Relaxed crystal structures

LaTiO3 (Pnma), relaxed in r2SCAN+U:
{"group": "Pbnm", "cell": {"a": 5.62, "b": 5.639, "c": 7.962}, "sites": [["La", "4c", 0.992, 0.052, 0.25], ["Ti", "4b", 0.5, 0, 0], ["O", "4c", 0.0851, 0.4903, 0.25], ["O", "8d", 0.7094, 0.2999, 0.0425]]}

La2CuTiO6 (P21/c), relaxed in r2SCAN+U:
{"group": "P2_1/c", "cell": {"a": 8.252, "b": 5.466, "c": 5.467, "beta": 89.81}, "sites": [["La", "4e", 0.2306, 0.9896, 0.0316], ["Cu", "2c", 0, 0.5, 0], ["Ti", "2d", 0.5, 0.5, 0], ["O", "4e", 0.2753, 0.0871, 0.4854], ["O", "4e", 0.034, 0.7161, 0.284], ["O", "4e", 0.4478, 0.7213, 0.2792]]}

Y2CuTiO6 (P-6m2), relaxed in r2SCAN+U:
{"group": "P-6m2", "cell": {"a": 3.6, "c": 11.269}, "sites": [["Y", "2g", 0, 0, 0.2253], ["Cu", "1c", "1/3", "2/3", 0], ["Ti", "1f", "2/3", "1/3", 0.5], ["O", "1a", 0, 0, 0], ["O", "1b", 0, 0, 0.5], ["O", "2h", "1/3", "2/3", 0.1682], ["O", "2i", "2/3", "1/3", 0.3359]]}

Ac2CuTiO6 (P21/c), relaxed in r2SCAN+U:
{"group": "P2_1/c", "cell": {"a": 8.353, "b": 5.553, "c": 5.505, "beta": 90.71}, "sites": [["Ac", "4e", 0.2296, 0.9976, 0.0029], ["Cu", "2c", 0, 0.5, 0], ["Ti", "2d", 0.5, 0.5, 0], ["O", "4e", 0.2727, 0.0516, 0.4923], ["O", "4e", 0.0173, 0.757, 0.2433], ["O", "4e", 0.4706, 0.7137, 0.2861]]}

Sr2CuTiO5 (P4mm), relaxed in r2SCAN+U:
{"group": "P4mm", "cell": {"a": 3.845, "c": 8.055}, "sites": [["Cu", "1a", 0, 0, 0], ["O", "2c", 0.5, 0, -0.0007], ["Sr", "1b", 0.5, 0.5, 0.2129], ["O", "2c", 0.5, 0, 0.4225], ["Ti", "1a", 0, 0, 0.4798], ["O", "1a", 0, 0, 0.6973], ["Sr", "1b", 0.5, 0.5, 0.7859]]}

Y2CuTiO6 (P21/c), relaxed in r2SCAN+U:
{"group": "P2_1/c", "cell": {"a": 8.001, "b": 5.206, "c": 5.495, "beta": 89.69}, "sites": [["Y", "4e", 0.2258, 0.9749, 0.0708], ["Cu", "2c", 0, 0.5, 0], ["Ti", "2d", 0.5, 0.5, 0], ["O", "4e", 0.2813, 0.1318, 0.4524], ["O", "4e", 0.0444, 0.6942, 0.3035], ["O", "4e", 0.42, 0.705, 0.2908]]}

Lu2CuTiO6 (P21/c), relaxed in r2SCAN+U:
{"group": "P2_1/c", "cell": {"a": 7.919, "b": 5.135, "c": 5.454, "beta": 89.61}, "sites": [["Lu", "4e", 0.224, 0.9723, 0.0757], ["Cu", "2c", 0, 0.5, 0], ["Ti", "2d", 0.5, 0.5, 0], ["O", "4e", 0.2831, 0.1451, 0.4439], ["O", "4e", 0.0455, 0.6887, 0.3076], ["O", "4e", 0.4121, 0.7034, 0.2922]]}

CuSc2TiO6 (P21/c), relaxed in r2SCAN+U:
{"group": "P2_1/c", "cell": {"a": 7.764, "b": 4.995, "c": 5.328, "beta": 90.25}, "sites": [["Sc", "4e", 0.2211, 0.9727, 0.0782], ["Cu", "2c", 0, 0.5, 0], ["Ti", "2d", 0.5, 0.5, 0], ["O", "4e", 0.2834, 0.1665, 0.4277], ["O", "4e", 0.0504, 0.6814, 0.3147], ["O", "4e", 0.4013, 0.7054, 0.2905]]}

Ca2TiVO6 (P21/c), relaxed in r2SCAN+U:
{"group": "P2_1/c", "cell": {"a": 7.647, "b": 5.31, "c": 5.413, "beta": 89.93}, "sites": [["Ca", "4e", 0.2501, 0.9939, 0.0418], ["V", "2c", 0, 0.5, 0], ["Ti", "2d", 0.5, 0.5, 0], ["O", "4e", 0.2498, 0.0731, 0.4814], ["O", "4e", 0.0361, 0.7237, 0.2934], ["O", "4e", 0.4614, 0.7037, 0.2961]]}

Bi2CuTiO6 (P21/c), relaxed in r2SCAN+U:
{"group": "P2_1/c", "cell": {"a": 8.351, "b": 5.298, "c": 5.521, "beta": 90.1}, "sites": [["Bi", "4e", 0.2242, 0.9943, 0.0608], ["Cu", "2c", 0, 0.5, 0], ["Ti", "2d", 0.5, 0.5, 0], ["O", "4e", 0.2766, 0.1118, 0.4634], ["O", "4e", 0.0181, 0.6867, 0.3088], ["O", "4e", 0.4426, 0.7112, 0.286]]}

CuIn2TiO6 (P21/c), relaxed in r2SCAN+U:
{"group": "P2_1/c", "cell": {"a": 8.284, "b": 5.029, "c": 5.317, "beta": 91.06}, "sites": [["In", "4e", 0.2353, 0.9694, 0.0612], ["Cu", "2c", 0, 0.5, 0], ["Ti", "2d", 0.5, 0.5, 0], ["O", "4e", 0.2865, 0.1464, 0.4297], ["O", "4e", 0.0754, 0.7082, 0.2886], ["O", "4e", 0.4193, 0.6956, 0.2976]]}
